Relaxed structures from a DFT study of SiH2I2 adsorbed on a free monolayer of MoS2

They can include metastable forms and reference structures, such as a clean host or a free molecule. Learned potentials proposed many of the starting structures, and made any amorphous part.

A slab (H2I2Mo16S32Si), relaxed in r2SCAN+rVV10 with the first atom held:
53
Lattice="12.6927 0 0 -6.3464 10.9922 0 0 0 24" pbc="T T F"
S 1.587 0.916 5
S 4.759 0.916 4.996
S 7.933 0.915 4.995
S 11.108 0.916 4.996
S -0.001 3.662 4.995
S 3.175 3.661 4.995
S 6.348 3.664 4.996
S 9.519 3.664 4.996
S -1.588 6.412 4.997
S 1.587 6.413 4.993
S 4.762 6.412 4.996
S 7.933 6.412 4.998
S -3.175 9.16 4.998
S 0 9.159 4.995
S 3.174 9.159 4.995
S 6.349 9.16 4.998
Mo 1.587 4.58 6.546
Mo 0 1.832 6.554
Mo 3.174 1.832 6.555
Mo 6.347 1.832 6.551
Mo 9.52 1.832 6.55
Mo -1.587 4.58 6.551
Mo 4.761 4.58 6.551
Mo 7.933 4.579 6.553
Mo -3.173 7.328 6.554
Mo 0 7.327 6.551
Mo 3.174 7.327 6.551
Mo 6.347 7.328 6.554
Mo -4.76 10.077 6.555
Mo -1.586 10.075 6.551
Mo 1.587 10.075 6.551
Mo 4.76 10.075 6.55
S 1.586 0.918 8.113
S 4.763 0.913 8.105
S 7.933 0.915 8.107
S 11.104 0.913 8.104
S 0.002 3.668 8.103
S 3.172 3.668 8.103
S 6.346 3.663 8.108
S 9.521 3.663 8.108
S -1.585 6.411 8.108
S 1.587 6.41 8.105
S 4.76 6.411 8.108
S 7.933 6.411 8.109
S -3.172 9.161 8.11
S 0.001 9.159 8.106
S 3.173 9.159 8.106
S 6.346 9.16 8.109
H 1.596 4.396 10.708
I 3.575 2.024 11.633
I -0.453 2.094 11.643
Si 1.585 3.42 11.817
H 1.602 4.079 13.136

A slab (H2I2Mo16S32Si), relaxed in r2SCAN+rVV10 with the first atom held:
53
Lattice="12.6927 0 0 -6.3464 10.9922 0 0 0 24" pbc="T T F"
S 1.587 0.916 5
S 4.761 0.916 4.999
S 7.934 0.914 5
S 11.107 0.915 5
S 0 3.665 5.001
S 3.173 3.664 5
S 6.345 3.663 4.998
S 9.523 3.664 4.998
S -1.586 6.411 5.003
S 1.587 6.413 5.003
S 4.76 6.413 5.002
S 7.934 6.415 4.999
S -3.172 9.159 5
S 0.002 9.158 5.002
S 3.174 9.159 5.002
S 6.347 9.16 5.001
Mo 7.933 4.579 6.549
Mo 0.001 1.832 6.555
Mo 3.174 1.832 6.555
Mo 6.348 1.832 6.555
Mo 9.52 1.831 6.554
Mo -1.586 4.58 6.559
Mo 1.588 4.58 6.556
Mo 4.761 4.58 6.555
Mo -3.172 7.328 6.558
Mo 0 7.327 6.559
Mo 3.174 7.328 6.558
Mo 6.347 7.328 6.556
Mo -4.759 10.076 6.555
Mo -1.585 10.076 6.554
Mo 1.588 10.075 6.557
Mo 4.761 10.076 6.557
S 1.588 0.916 8.111
S 4.761 0.916 8.11
S 7.934 0.916 8.111
S 11.107 0.917 8.112
S 0.003 3.663 8.11
S 3.174 3.664 8.111
S 6.349 3.664 8.109
S 9.516 3.662 8.107
S -1.587 6.413 8.116
S 1.587 6.411 8.114
S 4.761 6.411 8.112
S 7.933 6.408 8.107
S -3.171 9.163 8.109
S 0 9.161 8.113
S 3.174 9.161 8.113
S 6.348 9.16 8.113
H 8.02 4.716 10.738
I -1.594 4.352 11.624
I -3.86 7.689 11.695
Si 8.843 5.255 11.841
H 8.312 4.867 13.162

A slab (H2I2Mo16S32Si), relaxed in r2SCAN+rVV10 with the first atom held:
53
Lattice="12.6927 0 0 -6.3464 10.9922 0 0 0 24" pbc="T T F"
S 1.587 0.916 5
S 4.76 0.915 5.002
S 7.933 0.915 5
S 11.107 0.916 4.996
S 0 3.663 4.999
S 3.172 3.661 5
S 6.345 3.66 4.998
S 9.521 3.661 4.997
S -1.585 6.41 4.997
S 1.585 6.41 4.996
S 4.76 6.409 4.994
S 7.933 6.411 4.993
S -3.172 9.161 4.998
S 0 9.159 5
S 3.171 9.16 4.994
S 6.348 9.159 4.994
Mo 7.932 4.579 6.549
Mo -3.174 7.327 6.549
Mo 3.174 7.327 6.547
Mo 6.347 7.327 6.549
Mo 4.76 10.074 6.548
Mo -0.001 1.831 6.555
Mo 3.173 1.831 6.557
Mo 6.347 1.83 6.556
Mo 9.52 1.83 6.554
Mo -1.587 4.579 6.554
Mo 1.586 4.579 6.554
Mo 4.759 4.578 6.553
Mo 0.001 7.327 6.554
Mo -4.76 10.075 6.553
Mo -1.586 10.074 6.556
Mo 1.587 10.075 6.554
S 1.585 0.914 8.111
S 4.76 0.914 8.112
S 7.935 0.914 8.112
S 11.107 0.908 8.105
S 0 3.663 8.111
S 3.173 3.664 8.111
S 6.347 3.665 8.109
S 9.516 3.664 8.105
S -1.59 6.413 8.105
S 1.592 6.413 8.104
S 4.76 6.412 8.105
S 7.933 6.411 8.105
S -3.175 9.157 8.109
S 0.001 9.157 8.112
S 3.175 9.157 8.106
S 6.345 9.158 8.106
H -3.011 5.417 10.763
I 10.752 2.506 11.641
I 0.029 6.025 11.648
Si -2.138 4.927 11.85
H -2.693 5.235 13.182

A slab (H2I2Mo16S32Si), relaxed in r2SCAN+rVV10 with the first atom held:
53
Lattice="12.6927 0 0 -6.3464 10.9922 0 0 0 24" pbc="T T F"
S 1.587 0.916 5
S 4.759 0.915 4.998
S 7.934 0.915 4.998
S 11.107 0.915 5
S 0.001 3.663 4.996
S 3.173 3.664 5.002
S 6.343 3.665 4.999
S 9.516 3.663 4.996
S -1.587 6.414 4.996
S 1.587 6.41 5
S 4.759 6.41 5
S 7.932 6.412 4.998
S -3.175 9.16 4.998
S 0.001 9.159 4.998
S 3.174 9.159 5
S 6.346 9.161 5
Mo -1.589 4.581 6.548
Mo 0 1.833 6.555
Mo 3.173 1.831 6.555
Mo 6.347 1.832 6.552
Mo 9.52 1.832 6.554
Mo 1.585 4.579 6.555
Mo 4.76 4.58 6.559
Mo 7.931 4.579 6.553
Mo -3.174 7.328 6.553
Mo 0 7.327 6.554
Mo 3.173 7.327 6.555
Mo 6.346 7.328 6.553
Mo -4.76 10.076 6.555
Mo -1.586 10.074 6.552
Mo 1.587 10.075 6.554
Mo 4.76 10.076 6.556
S 1.587 0.916 8.113
S 4.763 0.913 8.105
S 7.933 0.916 8.109
S 11.107 0.917 8.111
S -0.007 3.667 8.102
S 3.171 3.662 8.113
S 6.347 3.661 8.111
S 9.52 3.665 8.108
S -1.588 6.41 8.107
S 1.586 6.411 8.113
S 4.76 6.415 8.109
S 7.932 6.411 8.11
S -3.173 9.159 8.109
S 0 9.159 8.109
S 3.173 9.16 8.111
S 6.347 9.16 8.111
H 3.8 1.785 10.704
I 4.701 4.729 11.665
Si 3.434 2.654 11.84
I 1.032 3.049 11.752
H 3.754 2.026 13.137
